Relaxed structures from a DFT study of an N dangling bond (backed by two Si) near the interface of Si3N4 on the polar faces of GaN

They can include metastable forms and reference structures, such as a clean host or a free molecule. Learned potentials proposed many of the starting structures, and made any amorphous part.

A reaction's end (Ga75H23N146Si50), relaxed in r2SCAN:
294
Lattice="11.4786 0 0 -0.4415 11.4701 0 -0.2932 -0.2245 23.9293" pbc="T T T"
H 7.246 10.3 0.026
N 10.158 1.231 0.448
N 0.032 6.629 0.55
N 9.181 4.404 0.69
N 1.685 0.432 0.843
N 6.991 1.966 0.799
N 3.837 2.714 0.844
N 0.76 3.566 0.842
N 6.13 4.98 0.767
N 2.167 8.857 0.833
N 10.538 9.635 0.786
N 4.301 11.091 0.787
N 3.056 5.776 0.866
N 8.303 7.355 0.931
N 5.264 8.079 0.896
N 7.417 10.404 1.015
Ga 8.736 2.499 1.255
Ga 9.231 10.972 1.32
Ga 6.528 0.274 1.45
Ga 0.402 1.678 1.362
Ga 5.691 3.171 1.411
Ga 10.948 4.875 1.423
Ga 4.751 6.262 1.415
Ga 1.784 7.029 1.368
Ga 10.134 7.84 1.351
Ga 0.841 10.183 1.388
Ga 3.371 0.901 1.459
Ga 2.582 4.086 1.468
Ga 7.844 5.56 1.463
Ga 3.916 9.338 1.495
Ga 6.997 8.615 1.562
N 0.356 1.741 3.339
N 8.796 2.505 3.272
N 10.967 4.833 3.343
N 10.106 7.847 3.313
N 9.22 10.938 3.3
N 6.533 0.197 3.403
N 3.474 0.948 3.408
N 5.654 3.261 3.371
N 2.57 4.003 3.41
N 7.875 5.55 3.383
N 4.815 6.317 3.385
N 1.693 7.09 3.353
N 3.91 9.364 3.414
N 0.815 10.123 3.362
N 7.002 8.613 3.466
Ga 1.681 0.45 3.99
Ga 10.091 1.237 3.994
Ga 7.012 1.996 3.962
Ga 3.901 2.735 4.03
Ga 0.803 3.509 4
Ga 9.21 4.267 3.985
Ga 6.102 5.03 4.022
Ga 3.025 5.807 3.985
Ga -0.052 6.603 4.018
Ga 8.351 7.335 4.019
Ga 2.122 8.862 4.023
Ga 10.531 9.647 3.977
Ga 7.456 10.428 4.009
Ga 5.229 8.083 4.06
Ga 4.344 11.158 4.058
N 7.009 1.988 5.933
N 9.216 4.275 5.936
N 3.024 5.806 5.949
N 10.53 9.648 5.937
N 1.689 0.457 5.962
N 10.094 1.224 5.957
N 3.904 2.743 5.98
N 0.81 3.51 5.955
N 6.116 5.033 5.964
N -0.065 6.583 5.964
N 8.344 7.345 5.959
N 5.228 8.096 5.993
N 2.132 8.876 5.971
N 7.455 10.415 5.96
N 4.344 11.16 6.001
Ga 6.561 0.209 6.601
Ga 3.447 0.965 6.623
Ga 0.381 1.731 6.624
Ga 8.764 2.493 6.588
Ga 5.675 3.244 6.594
Ga 2.579 4.024 6.601
Ga 10.981 4.789 6.592
Ga 7.885 5.553 6.566
Ga 4.786 6.3 6.602
Ga 1.714 7.086 6.594
Ga 10.104 7.879 6.602
Ga 7.005 8.625 6.579
Ga 3.896 9.371 6.614
Ga 0.81 10.151 6.622
Ga 9.217 10.911 6.612
N 8.762 2.497 8.54
N 5.67 3.238 8.545
N 10.996 4.791 8.543
N 7.883 5.566 8.503
N 4.792 6.289 8.549
N 1.722 7.09 8.535
N 7 8.628 8.523
N 6.551 0.195 8.563
N 3.448 0.967 8.578
N 0.391 1.727 8.596
N 2.581 4.019 8.559
N 10.111 7.906 8.551
N 3.895 9.358 8.553
N 0.819 10.148 8.593
N 9.217 10.909 8.572
Ga 9.208 4.301 9.13
Ga -0.05 6.604 9.136
Ga 8.338 7.355 9.123
Ga 5.237 8.083 9.143
Ga 10.089 1.228 9.196
Ga 6.996 1.98 9.191
Ga 3.901 2.75 9.218
Ga 0.837 3.513 9.238
Ga 6.132 5.018 9.16
Ga 3.017 5.801 9.199
Ga 2.137 8.86 9.225
Ga 7.446 10.398 9.191
Ga 4.322 11.142 9.179
Ga 1.71 0.442 9.284
Ga 10.549 9.68 9.286
N 8.35 7.377 11.038
N 10.067 1.242 11.136
N 9.205 4.341 11.054
N 6.147 4.985 11.111
N 3.01 5.802 11.145
N -0.052 6.64 11.053
N 5.25 8.047 11.079
N 4.282 11.095 11.116
N 6.997 1.962 11.16
N 3.902 2.756 11.172
N 0.834 3.523 11.234
N 2.151 8.834 11.182
N 7.433 10.394 11.16
N 1.722 0.427 11.265
N 10.558 9.743 11.319
Ga 10.973 4.87 11.641
Ga 6.48 0.157 11.72
Ga 8.779 2.565 11.699
Ga 7.877 5.623 11.719
Ga 4.802 6.252 11.707
Ga 10.097 7.897 11.734
Ga 7.003 8.586 11.707
Ga 5.671 3.218 11.78
Ga 1.681 7.051 11.818
Ga 3.937 9.284 11.753
Ga 3.493 0.964 11.866
Ga 0.355 1.709 11.851
Ga 2.607 4.05 11.918
Ga 9.131 10.999 11.869
Ga 0.933 10.104 12.012
H 3.757 1.117 13.445
H 0.213 1.507 13.388
N 6.109 -0.002 13.553
N 8.958 2.948 13.551
N 10.823 5.201 13.568
N 8.098 5.769 13.635
N 5.019 6.1 13.604
N 10.005 7.817 13.632
N 6.99 8.275 13.596
N 1.412 7.124 13.741
N 4.066 8.68 13.748
N 2.952 4.273 13.79
N 9.031 -0.011 13.937
N 5.579 3.135 13.874
H 0.009 4.532 13.99
N 1.57 9.809 13.963
H 6.549 3.389 14.097
Si 9.187 4.574 14.063
H 4.27 9.618 14.129
Si 8.408 7.414 14.152
Si 5.501 7.607 14.199
Si -0.207 6.836 14.267
H 0.477 2.627 14.447
Si 4.548 4.65 14.353
Si 2.39 8.333 14.483
H 9.328 10.959 14.485
Si 5.604 1.328 14.583
Si 6.965 11.171 14.624
Si 8.846 1.71 14.711
N 0.575 3.377 15.136
N 7.265 1.373 15.285
Si 2.184 3.901 15.261
Si 0.891 10.582 15.259
N 1.517 0.788 15.512
N 9.311 4.357 15.719
N 10.667 10.627 15.687
N 3.36 2.722 15.845
N 4.655 0.445 15.903
N 10.106 1.829 15.912
N 5.698 7.637 15.913
N 8.47 7.855 15.86
N 6.59 10.167 15.931
N -0.385 6.793 16.019
N 4.65 4.832 16.086
Si 10.659 3.443 16.169
N 2.807 8.032 16.172
Si -0.105 0.787 16.289
Si 3.016 1.161 16.282
H 9.128 5.128 16.343
H 6.765 4.513 16.446
N 1.932 5.251 16.388
Si 7.04 8.582 16.448
H 7.315 4.017 16.453
Si 9.804 7.581 16.903
Si 4.375 7.915 16.905
N 1.288 10.012 16.902
Si 5.269 10.855 16.922
Si 4.505 3.334 16.988
H 6.385 2.053 17.085
Si 3.414 5.393 17.208
Si 0.491 5.747 17.157
Si -0.363 10.184 17.309
N 4.249 9.565 17.535
N 11.089 4.191 17.623
Si 2.512 9.155 17.61
N 5.646 2.335 17.734
N 2.584 1.34 17.931
H 6.789 6.092 17.886
N -0.146 0.303 18.012
N 10.299 8.906 17.952
N 9.394 6.424 18.091
N 4.049 6.69 18.107
N 6.847 0.114 18.18
N 3.464 3.997 18.202
N 7.087 8.761 18.161
H 2.038 0.598 18.342
N 0.602 6.739 18.595
H 8.731 2.126 18.676
Si 7.925 5.991 18.812
Si 2.656 2.718 18.943
Si 7.367 10.355 18.889
N 9.64 2.195 19.128
Si 10.06 3.875 19.051
Si 5.897 1.26 19.159
N 8.347 4.417 19.333
N 2.106 8.841 19.345
Si 10.36 0.675 19.427
Si 10.563 6.503 19.378
N 8.975 10.664 19.513
Si 6.502 8.117 19.728
Si 10.106 9.288 19.654
Si 4.271 6.267 19.83
N 4.968 -0.078 19.96
N 1.286 3.014 19.975
Si 1.602 7.259 19.95
N 3.803 2.292 20.127
N 10.92 4.967 20.081
N 5.422 4.891 20.167
N 2.561 5.85 20.281
N 7.5 6.856 20.267
N 9.898 7.761 20.326
N 4.893 7.913 20.278
N 6.636 9.747 20.326
N 6.393 2.462 20.372
Si 7.111 4.025 20.439
N 2.136 0.31 20.518
Si 1.117 4.643 20.618
N -0.032 9.88 20.608
Si 1.714 10.054 20.593
Si 3.769 0.732 20.804
Si 4.889 3.359 20.759
Si 4.776 9.726 20.812
N 10.984 0.926 21.145
Si 1.124 1.588 21.065
H -0.391 10.694 21.124
Si 8.696 7.369 21.484
H 0.162 8.226 21.53
N 0.702 7.361 21.571
N 3.133 9.866 21.688
Si 7.258 10.091 21.924
N 8.357 0.283 22.153
N 7.362 4.293 22.177
N 0.77 4.823 22.328
N 8.209 8.747 22.33
N 4.514 3.631 22.418
N 9.545 6.022 22.373
N 5.527 10.139 22.413
H 7.557 0.823 22.504
N 4.074 0.933 22.479
Si 9.799 1.254 22.506
N 1.672 2.294 22.546
N 10.118 3.029 22.526
H 5.494 6.114 22.565
Si -0.164 6.233 22.658
Si 8.967 4.391 22.842
Si 5.785 4.717 22.946
Si 0.377 3.347 23.05
Si 4.048 10.821 22.966
Si 3.425 2.4 23.052
H 1.932 8.63 23.74
H 10.171 9.395 23.694
H 7.955 7.284 23.85
H 5.009 7.91 23.805

A reaction's end (Ga75H23N146Si50), relaxed in r2SCAN:
294
Lattice="11.4786 0 0 -0.4415 11.4701 0 -0.2932 -0.2245 23.9293" pbc="T T T"
H 7.253 10.308 0.028
N 10.155 1.236 0.469
N 0.027 6.633 0.554
N 9.183 4.407 0.699
N 6.993 1.969 0.817
N 3.843 2.716 0.85
N 6.126 4.981 0.773
N 2.165 8.859 0.836
N 10.535 9.639 0.789
N 4.301 11.093 0.788
N 1.685 0.435 0.865
N 0.761 3.569 0.858
N 3.055 5.777 0.882
N 8.3 7.358 0.93
N 5.261 8.081 0.898
N 7.416 10.406 1.02
Ga 8.742 2.5 1.253
Ga 10.131 7.842 1.345
Ga 9.23 10.978 1.32
Ga 6.527 0.274 1.448
Ga 0.398 1.682 1.366
Ga 5.69 3.174 1.415
Ga 10.948 4.88 1.424
Ga 4.752 6.263 1.414
Ga 1.779 7.031 1.364
Ga 0.838 10.183 1.388
Ga 3.375 0.904 1.459
Ga 2.582 4.084 1.469
Ga 7.843 5.562 1.459
Ga 3.914 9.341 1.493
Ga 6.996 8.617 1.558
N 0.355 1.743 3.35
N 8.795 2.507 3.28
N 10.966 4.836 3.348
N 10.103 7.849 3.313
N 9.218 10.939 3.305
N 6.531 0.197 3.408
N 3.475 0.949 3.415
N 5.652 3.263 3.38
N 2.571 4.003 3.417
N 7.873 5.553 3.384
N 4.815 6.32 3.39
N 1.691 7.092 3.356
N 3.909 9.366 3.417
N 0.813 10.123 3.369
N 7 8.615 3.466
Ga 1.681 0.451 3.985
Ga 10.089 1.238 3.992
Ga 7.013 1.998 3.956
Ga 3.9 2.735 4.031
Ga 0.801 3.512 3.996
Ga 9.209 4.27 3.981
Ga 6.102 5.033 4.019
Ga 3.024 5.809 3.978
Ga -0.054 6.606 4.014
Ga 8.35 7.338 4.014
Ga 2.121 8.863 4.02
Ga 10.528 9.648 3.973
Ga 7.455 10.428 4.005
Ga 5.229 8.085 4.057
Ga 4.344 11.158 4.057
N 7.007 1.988 5.934
N 9.214 4.278 5.936
N 3.022 5.806 5.949
N 10.526 9.648 5.938
N 1.69 0.457 5.969
N 10.091 1.223 5.96
N 3.901 2.741 5.989
N 0.809 3.513 5.957
N 6.114 5.035 5.964
N -0.067 6.586 5.965
N 8.341 7.347 5.959
N 5.226 8.097 5.996
N 2.132 8.876 5.973
N 7.453 10.415 5.962
N 4.343 11.16 6.008
Ga 6.563 0.21 6.595
Ga 3.447 0.963 6.623
Ga 0.377 1.734 6.613
Ga 8.764 2.495 6.58
Ga 5.676 3.247 6.585
Ga 2.575 4.027 6.594
Ga 10.979 4.791 6.586
Ga 7.884 5.556 6.56
Ga 4.784 6.3 6.597
Ga 1.712 7.086 6.589
Ga 10.101 7.879 6.598
Ga 7.004 8.627 6.577
Ga 3.895 9.37 6.612
Ga 0.806 10.148 6.612
Ga 9.214 10.911 6.609
N 8.761 2.5 8.535
N 5.671 3.242 8.541
N 10.996 4.792 8.54
N 7.88 5.568 8.499
N 4.79 6.288 8.548
N 1.72 7.09 8.533
N 10.108 7.905 8.549
N 6.996 8.631 8.525
N 6.552 0.198 8.565
N 3.45 0.961 8.602
N 0.386 1.73 8.591
N 2.578 4.021 8.56
N 3.894 9.358 8.559
N 0.812 10.142 8.588
N 9.211 10.907 8.574
Ga 9.207 4.305 9.121
Ga -0.053 6.603 9.131
Ga 8.335 7.355 9.119
Ga 5.237 8.079 9.141
Ga 10.083 1.226 9.188
Ga 6.998 1.986 9.18
Ga 3.906 2.764 9.193
Ga 0.832 3.516 9.236
Ga 6.132 5.021 9.157
Ga 3.015 5.804 9.196
Ga 2.133 8.858 9.22
Ga 7.442 10.399 9.197
Ga 4.339 11.131 9.169
Ga 1.685 0.435 9.25
Ga 10.541 9.676 9.284
N 9.203 4.346 11.043
N -0.056 6.639 11.047
N 8.343 7.379 11.033
N 10.066 1.238 11.125
N 7.003 1.975 11.143
N 6.143 4.983 11.111
N 3.009 5.8 11.142
N 5.246 8.043 11.077
N 4.305 11.085 11.146
N 3.908 2.756 11.177
N 0.833 3.523 11.236
N 2.148 8.833 11.177
N 7.416 10.402 11.173
N 1.699 0.414 11.259
N 10.552 9.741 11.317
Ga 3.473 0.955 11.641
Ga 10.965 4.873 11.645
Ga 6.503 0.191 11.746
Ga 8.787 2.57 11.681
Ga 7.876 5.625 11.722
Ga 4.801 6.248 11.71
Ga 10.09 7.893 11.732
Ga 6.999 8.585 11.708
Ga 5.692 3.222 11.791
Ga 1.673 7.047 11.814
Ga 3.928 9.257 11.762
Ga 0.337 1.717 11.852
Ga 2.599 4.061 11.926
Ga 9.125 10.998 11.88
Ga 0.919 10.081 12.023
H 0.216 1.495 13.385
H 3.737 1.171 13.498
N 8.978 2.938 13.53
N 6.142 0.241 13.602
N 10.809 5.201 13.564
N 8.092 5.761 13.634
N 5.023 6.094 13.604
N 9.998 7.815 13.624
N 6.984 8.259 13.585
N 1.404 7.12 13.731
N 4.066 8.675 13.743
N 2.986 4.258 13.784
N 9.015 -0.006 13.881
N 5.521 3.079 13.873
N 1.575 9.809 13.949
H 0.001 4.535 13.993
Si 9.178 4.568 14.073
H 6.502 3.148 14.169
Si 8.403 7.411 14.152
Si 5.506 7.599 14.201
H 4.257 9.592 14.171
Si -0.217 6.833 14.267
Si 5.005 1.275 14.393
Si 4.584 4.639 14.356
H 0.49 2.647 14.466
Si 2.383 8.32 14.485
H 9.275 10.931 14.453
Si 9.029 1.7 14.68
Si 6.934 11.297 14.687
N 0.588 3.429 15.113
Si 2.196 3.918 15.248
Si 0.878 10.564 15.251
N 1.511 0.772 15.506
N 7.567 1.346 15.522
N 9.287 4.337 15.726
N 10.656 10.618 15.669
N 3.372 2.671 15.8
N 4.545 0.369 15.884
N 10.225 1.854 15.887
N 5.692 7.639 15.908
N 8.463 7.866 15.851
N 6.518 10.174 15.88
N -0.38 6.796 16.011
N 4.704 4.788 16.089
Si 10.687 3.48 16.194
N 2.808 8.026 16.162
Si -0.078 0.764 16.32
Si 2.952 1.145 16.341
H 9.064 5.085 16.368
N 1.973 5.271 16.365
Si 7.03 8.599 16.432
H 7.786 1.238 16.512
Si 9.795 7.566 16.902
Si 4.371 7.908 16.907
N 1.273 9.984 16.882
Si 5.219 10.825 16.918
Si 4.485 3.306 16.98
H 6.269 1.998 17.058
H 7.849 3.157 17.201
Si 3.447 5.384 17.204
Si 0.517 5.755 17.156
Si -0.383 10.156 17.296
N 4.227 9.548 17.547
N -0.345 4.229 17.626
Si 2.491 9.138 17.615
N 5.544 2.248 17.72
H 8.165 2.745 17.73
H 6.831 5.996 17.867
N 10.278 8.891 17.944
N -0.14 0.259 18.008
N 2.5 1.366 17.957
N 6.821 0.102 18.148
N 9.397 6.413 18.084
N 4.069 6.68 18.103
N 7.074 8.783 18.139
N 3.448 3.98 18.176
H 1.869 0.67 18.335
N 0.618 6.765 18.579
Si 7.943 5.973 18.835
Si 7.375 10.37 18.884
Si 2.648 2.73 18.976
Si 10.098 3.817 19.102
Si 5.89 1.25 19.166
N 9.769 2.222 19.158
N 2.109 8.846 19.348
Si 10.338 0.73 19.416
Si 10.576 6.495 19.366
N 8.415 4.465 19.451
N 8.977 10.671 19.504
Si 6.5 8.136 19.712
Si 10.102 9.293 19.651
Si 4.282 6.271 19.841
N 4.967 -0.09 19.964
N 1.327 3.027 20.036
Si 1.603 7.264 19.953
N 3.841 2.28 20.101
N 10.969 4.988 20.084
N 5.426 4.896 20.168
N 2.573 5.863 20.285
N 7.493 6.885 20.253
N 9.906 7.756 20.317
N 4.892 7.925 20.268
N 6.636 9.762 20.318
N 6.404 2.462 20.355
N 2.137 0.317 20.531
Si 7.155 3.999 20.462
Si 1.133 4.655 20.641
N -0.032 9.878 20.602
Si 1.707 10.06 20.596
Si 3.77 0.732 20.805
Si 4.906 3.363 20.751
Si 4.774 9.723 20.815
Si 1.113 1.58 21.099
H -0.396 10.707 21.106
N 10.998 0.879 21.214
Si 8.697 7.373 21.47
H 0.165 8.232 21.531
N 0.709 7.37 21.579
N 3.131 9.865 21.693
Si 7.263 10.094 21.92
N 8.359 0.277 22.178
N 7.36 4.274 22.202
N 8.212 8.748 22.326
N 4.519 3.626 22.414
N 0.784 4.831 22.353
N 9.543 6.024 22.375
N 5.528 10.133 22.414
H 7.556 0.822 22.512
N 4.081 0.934 22.481
Si 9.812 1.245 22.507
N 10.127 3.03 22.546
N 1.678 2.292 22.576
H 5.5 6.111 22.572
Si -0.166 6.235 22.651
Si 8.974 4.39 22.845
Si 5.787 4.711 22.948
Si 4.049 10.819 22.963
Si 3.428 2.401 23.055
Si 0.382 3.351 23.061
H 1.929 8.633 23.743
H 10.17 9.402 23.696
H 7.955 7.286 23.847
H 5.007 7.914 23.807

A reaction's end (Ga75H23N146Si50), relaxed in r2SCAN:
294
Lattice="11.4786 0 0 -0.4415 11.4701 0 -0.2932 -0.2245 23.9293" pbc="T T T"
H 7.249 10.304 0.025
N 10.161 1.232 0.452
N 0.033 6.63 0.547
N 9.185 4.404 0.691
N 1.688 0.434 0.844
N 6.995 1.966 0.8
N 3.843 2.715 0.844
N 0.764 3.567 0.845
N 6.132 4.98 0.768
N 2.169 8.858 0.831
N 10.54 9.637 0.784
N 4.304 11.091 0.787
N 3.059 5.777 0.866
N 8.305 7.356 0.928
N 5.266 8.079 0.894
N 7.419 10.405 1.014
Ga 8.739 2.499 1.256
Ga 10.136 7.841 1.349
Ga 9.234 10.973 1.32
Ga 6.53 0.274 1.45
Ga 0.405 1.68 1.364
Ga 5.694 3.171 1.413
Ga 10.952 4.876 1.423
Ga 4.753 6.263 1.415
Ga 1.785 7.03 1.366
Ga 0.843 10.184 1.386
Ga 3.374 0.903 1.458
Ga 2.586 4.087 1.468
Ga 7.847 5.561 1.462
Ga 3.918 9.338 1.494
Ga 7 8.615 1.559
N 0.358 1.743 3.34
N 8.798 2.506 3.273
N 10.969 4.834 3.343
N 10.108 7.849 3.311
N 9.222 10.939 3.299
N 6.535 0.198 3.402
N 3.475 0.95 3.407
N 5.656 3.261 3.372
N 2.572 4.004 3.409
N 7.877 5.551 3.381
N 4.817 6.318 3.385
N 1.694 7.091 3.352
N 3.911 9.365 3.413
N 0.817 10.124 3.361
N 7.004 8.614 3.463
Ga 1.683 0.451 3.989
Ga 10.093 1.238 3.993
Ga 7.014 1.997 3.961
Ga 3.903 2.736 4.029
Ga 0.805 3.511 3.999
Ga 9.212 4.269 3.983
Ga 6.104 5.032 4.021
Ga 3.026 5.809 3.983
Ga -0.05 6.604 4.016
Ga 8.353 7.337 4.016
Ga 2.123 8.863 4.021
Ga 10.533 9.648 3.976
Ga 7.458 10.429 4.006
Ga 5.231 8.085 4.057
Ga 4.346 11.159 4.056
N 7.009 1.989 5.932
N 9.217 4.277 5.934
N 3.024 5.807 5.948
N 10.531 9.65 5.935
N 1.689 0.459 5.961
N 10.095 1.225 5.956
N 3.904 2.745 5.979
N 0.811 3.512 5.954
N 6.116 5.035 5.962
N -0.064 6.585 5.962
N 8.345 7.346 5.956
N 5.228 8.097 5.991
N 2.132 8.878 5.969
N 7.456 10.416 5.958
N 4.344 11.161 6
Ga 6.562 0.21 6.598
Ga 3.447 0.967 6.621
Ga 0.382 1.733 6.623
Ga 8.765 2.494 6.586
Ga 5.675 3.246 6.592
Ga 2.579 4.026 6.6
Ga 10.982 4.791 6.59
Ga 7.886 5.555 6.563
Ga 4.786 6.302 6.6
Ga 1.715 7.088 6.593
Ga 10.105 7.88 6.599
Ga 7.005 8.626 6.575
Ga 3.896 9.372 6.612
Ga 0.811 10.153 6.621
Ga 9.218 10.913 6.609
N 8.761 2.499 8.538
N 5.67 3.239 8.543
N 10.996 4.793 8.541
N 7.882 5.569 8.499
N 4.79 6.291 8.546
N 1.721 7.092 8.534
N 10.111 7.908 8.548
N 6.998 8.629 8.518
N 6.55 0.196 8.559
N 3.447 0.97 8.576
N 0.392 1.729 8.596
N 2.58 4.022 8.558
N 3.894 9.358 8.55
N 0.82 10.152 8.593
N 9.218 10.911 8.568
Ga 9.208 4.304 9.124
Ga -0.051 6.606 9.134
Ga 8.337 7.358 9.119
Ga 5.236 8.084 9.141
Ga 10.089 1.229 9.193
Ga 6.995 1.981 9.187
Ga 3.9 2.754 9.215
Ga 0.837 3.516 9.239
Ga 6.13 5.02 9.156
Ga 3.016 5.804 9.199
Ga 2.137 8.862 9.224
Ga 7.447 10.398 9.184
Ga 4.32 11.143 9.172
Ga 1.71 0.445 9.285
Ga 10.549 9.682 9.284
N 9.202 4.344 11.046
N 8.348 7.382 11.033
N 10.067 1.244 11.132
N 6.143 4.987 11.106
N 3.008 5.805 11.144
N -0.055 6.642 11.052
N 5.248 8.048 11.078
N 4.279 11.095 11.107
N 6.995 1.961 11.155
N 3.899 2.76 11.171
N 0.832 3.528 11.234
N 2.149 8.836 11.181
N 7.434 10.393 11.151
N 1.724 0.432 11.272
N 10.558 9.745 11.316
Ga 10.967 4.873 11.641
Ga 6.48 0.152 11.707
Ga 8.777 2.567 11.69
Ga 7.873 5.627 11.708
Ga 4.8 6.252 11.708
Ga 10.095 7.9 11.731
Ga 7 8.588 11.704
Ga 5.672 3.221 11.776
Ga 1.678 7.054 11.816
Ga 3.936 9.285 11.752
Ga 3.499 0.968 11.856
Ga 0.353 1.715 11.852
Ga 2.605 4.055 11.921
Ga 9.13 11.001 11.864
Ga 0.932 10.106 12.013
H 3.817 1.132 13.446
H 0.206 1.519 13.388
N 6.095 -0.043 13.533
N 8.951 2.952 13.541
N 10.805 5.206 13.566
N 8.085 5.778 13.62
N 5.014 6.096 13.606
N 9.998 7.822 13.63
N 6.983 8.281 13.594
N 1.404 7.127 13.739
N 4.058 8.677 13.745
N 2.95 4.273 13.795
N 9.025 -0.017 13.923
N 5.573 3.127 13.858
H -0.01 4.537 13.991
N 1.563 9.814 13.963
H 6.545 3.365 14.092
Si 9.164 4.58 14.058
Si 8.402 7.418 14.148
H 4.266 9.615 14.124
Si 5.495 7.606 14.197
Si -0.215 6.838 14.263
H 0.442 2.651 14.446
Si 4.556 4.639 14.357
Si 5.566 1.298 14.542
Si 2.384 8.335 14.483
H 9.322 10.956 14.474
Si 6.954 11.157 14.606
Si 8.83 1.704 14.688
N 0.546 3.396 15.14
N 7.242 1.357 15.241
Si 2.166 3.901 15.258
Si 0.88 10.588 15.256
N 1.5 0.795 15.507
N 9.249 4.365 15.717
N 10.654 10.633 15.684
N 3.34 2.722 15.84
N 4.635 0.43 15.884
N 10.084 1.836 15.902
N 5.691 7.639 15.909
N 8.467 7.85 15.858
N 6.587 10.165 15.925
N -0.385 6.79 16.015
N 4.699 4.809 16.094
Si 10.617 3.461 16.167
N 2.801 8.037 16.171
Si -0.122 0.797 16.284
Si 3.001 1.16 16.28
H 9.053 5.132 16.343
N 1.947 5.253 16.387
Si 7.037 8.58 16.445
Si 9.804 7.577 16.9
Si 4.372 7.919 16.904
N 1.279 10.018 16.898
Si 5.262 10.852 16.912
Si 4.488 3.32 16.983
H 6.287 1.975 17.063
H 8.045 2.632 17.097
Si 3.437 5.386 17.204
Si 0.499 5.748 17.152
Si -0.373 10.19 17.304
H 7.803 3.173 17.537
N 4.244 9.568 17.534
N 11.075 4.195 17.619
Si 2.506 9.16 17.604
N 5.575 2.277 17.726
N 2.569 1.339 17.93
H 6.825 6.013 17.852
N 10.296 8.907 17.947
N -0.157 0.307 18.009
N 9.403 6.425 18.093
N 4.06 6.687 18.103
N 6.845 0.11 18.173
N 3.463 3.995 18.202
N 7.086 8.759 18.157
H 2.003 0.606 18.331
N 0.613 6.745 18.587
H 8.78 2.136 18.703
Si 7.939 5.983 18.815
Si 2.655 2.715 18.945
Si 7.37 10.355 18.884
Si 10.09 3.874 19.078
Si 5.892 1.249 19.158
N 9.673 2.2 19.184
N 2.111 8.843 19.342
Si 10.373 0.67 19.445
N 8.383 4.431 19.384
Si 10.576 6.507 19.375
N 8.977 10.663 19.517
Si 6.503 8.12 19.724
Si 10.108 9.286 19.651
Si 4.279 6.268 19.828
Si 1.61 7.26 19.946
N 4.97 -0.083 19.965
N 1.29 3.013 19.983
N 3.805 2.291 20.127
N 10.951 4.98 20.084
N 5.431 4.894 20.165
N 2.57 5.853 20.282
N 7.498 6.859 20.257
N 9.902 7.76 20.324
N 4.895 7.915 20.276
N 6.638 9.749 20.323
N 6.398 2.466 20.354
N 2.141 0.309 20.521
Si 7.123 4.024 20.452
Si 1.137 4.646 20.627
N -0.027 9.878 20.601
Si 1.719 10.053 20.592
Si 3.772 0.732 20.806
Si 4.894 3.361 20.75
Si 4.778 9.725 20.814
Si 1.131 1.585 21.076
H -0.387 10.685 21.128
N 10.998 0.91 21.167
Si 8.697 7.366 21.478
H 0.167 8.226 21.526
N 0.708 7.362 21.568
N 3.136 9.863 21.69
Si 7.261 10.089 21.922
N 8.364 0.279 22.159
N 7.364 4.287 22.187
N 0.781 4.825 22.335
N 8.209 8.742 22.326
N 4.521 3.629 22.413
N 9.549 6.019 22.368
N 5.53 10.136 22.413
H 7.565 0.817 22.517
N 4.08 0.932 22.481
Si 9.806 1.251 22.512
N 10.126 3.028 22.527
N 1.681 2.296 22.552
H 5.5 6.112 22.565
Si -0.16 6.233 22.654
Si 8.973 4.389 22.844
Si 5.788 4.715 22.949
Si 4.051 10.819 22.967
Si 3.433 2.401 23.052
Si 0.384 3.348 23.053
H 1.935 8.632 23.739
H 10.174 9.397 23.692
H 7.957 7.286 23.847
H 5.011 7.911 23.804
